Relaxed structures: Fm-3m NbN(100) on I4/mcm CuAl2(101)

10 cells of NbN(100) on 4 of CuAl2(101), with [011] along [010]; the film is strained by −1.5% and −3.8% in the plane and +1.2% along its normal. The learned potential PET-MAD placed the film on the substrate, for up to three pairs of terminations. DFT then relaxed up to 6 Å on each side of the interface, with the rest of the substrate held and the rest of the film rigid, and the same atoms of each slab alone.

The strained slab of Fm-3m NbN(100) alone (60 N and 60 Nb atoms), relaxed in r2SCAN+rVV10:
120
Lattice="-3.6867 4.721 0 -12.0909 -9.442 0 0 0 25.6" pbc="T T F"
N -12.252 -7.358 6.918
N -9.854 -5.453 6.945
N -14.113 -4.981 6.915
N -7.419 -3.577 6.946
N -11.675 -3.107 6.948
N -5.014 -1.68 6.926
N -2.597 0.209 6.902
N -6.854 0.676 6.916
N -4.43 2.561 6.9
N -9.281 -1.205 6.957
Nb -10.113 -7.577 7.306
Nb -7.733 -5.705 7.327
Nb -11.991 -5.237 7.304
Nb -5.288 -3.799 7.306
Nb -9.541 -3.33 7.322
Nb -2.875 -1.916 7.296
Nb -7.151 -1.45 7.321
Nb -0.474 -0.04 7.275
Nb -4.729 0.445 7.278
Nb -2.287 2.337 7.287
Nb -12.333 -7.304 9.238
Nb -4.985 -1.686 9.243
Nb -2.576 0.184 9.238
Nb -4.466 2.591 9.22
Nb -9.779 -5.513 9.28
Nb -14.067 -5.03 9.25
Nb -7.464 -3.544 9.278
Nb -11.757 -3.049 9.273
Nb -9.204 -1.247 9.277
Nb -6.859 0.673 9.253
N -0.428 -0.008 9.424
N -4.715 0.449 9.43
N -10.216 -7.62 9.46
N -7.634 -5.667 9.485
N -11.914 -5.191 9.451
N -5.317 -3.819 9.451
N -9.618 -3.367 9.462
N -2.886 -1.931 9.48
N -7.086 -1.439 9.499
N -2.365 2.306 9.461
N -12.309 -7.357 11.506
N -14.098 -4.986 11.514
N -11.745 -3.131 11.537
N -4.959 -1.644 11.522
N -2.593 0.201 11.515
N -6.869 0.658 11.532
N -4.431 2.589 11.486
N -9.812 -5.449 11.55
N -7.467 -3.605 11.55
N -9.212 -1.181 11.551
Nb -10.187 -7.57 11.809
Nb -7.664 -5.753 11.807
Nb -11.956 -5.258 11.806
Nb -5.322 -3.753 11.81
Nb -9.607 -3.298 11.804
Nb -2.851 -1.94 11.819
Nb -7.083 -1.495 11.816
Nb -0.452 -0.024 11.814
Nb -4.727 0.489 11.815
Nb -2.334 2.336 11.817
N -10.133 -7.583 13.92
Nb -12.264 -7.347 13.919
N -7.715 -5.695 13.92
Nb -9.845 -5.458 13.919
N -11.977 -5.223 13.92
Nb -14.107 -4.986 13.919
N -5.297 -3.807 13.92
Nb -7.427 -3.57 13.919
N -9.559 -3.335 13.92
Nb -11.689 -3.098 13.919
N -2.879 -1.918 13.92
Nb -5.009 -1.682 13.919
N -7.141 -1.446 13.92
Nb -9.271 -1.21 13.919
N -0.461 -0.03 13.92
Nb -2.591 0.207 13.919
N -4.722 0.442 13.92
Nb -6.853 0.679 13.919
N -2.304 2.331 13.92
Nb -4.434 2.567 13.919
N -12.26 -7.349 16.097
N -9.842 -5.461 16.097
N -14.103 -4.989 16.097
N -7.424 -3.573 16.097
N -11.685 -3.101 16.097
N -5.005 -1.684 16.097
N -9.267 -1.212 16.097
N -2.587 0.204 16.097
N -6.849 0.676 16.097
N -4.431 2.565 16.097
Nb -10.128 -7.584 16.319
Nb -7.71 -5.696 16.319
Nb -11.972 -5.224 16.319
Nb -5.292 -3.808 16.319
Nb -9.554 -3.336 16.319
Nb -2.874 -1.919 16.319
Nb -7.136 -1.447 16.319
Nb -0.456 -0.031 16.319
Nb -4.717 0.441 16.319
Nb -2.299 2.33 16.319
Nb -12.252 -7.353 18.254
Nb -9.834 -5.464 18.254
Nb -14.095 -4.992 18.254
Nb -7.415 -3.576 18.254
Nb -11.677 -3.104 18.254
Nb -4.997 -1.688 18.254
Nb -9.259 -1.215 18.254
Nb -2.579 0.201 18.254
Nb -6.841 0.673 18.254
Nb -4.423 2.561 18.254
N -10.121 -7.587 18.555
N -7.702 -5.698 18.555
N -11.964 -5.226 18.555
N -5.284 -3.81 18.555
N -9.546 -3.338 18.555
N -2.866 -1.922 18.555
N -7.128 -1.45 18.555
N -0.448 -0.033 18.555
N -4.709 0.439 18.555
N -2.291 2.327 18.555
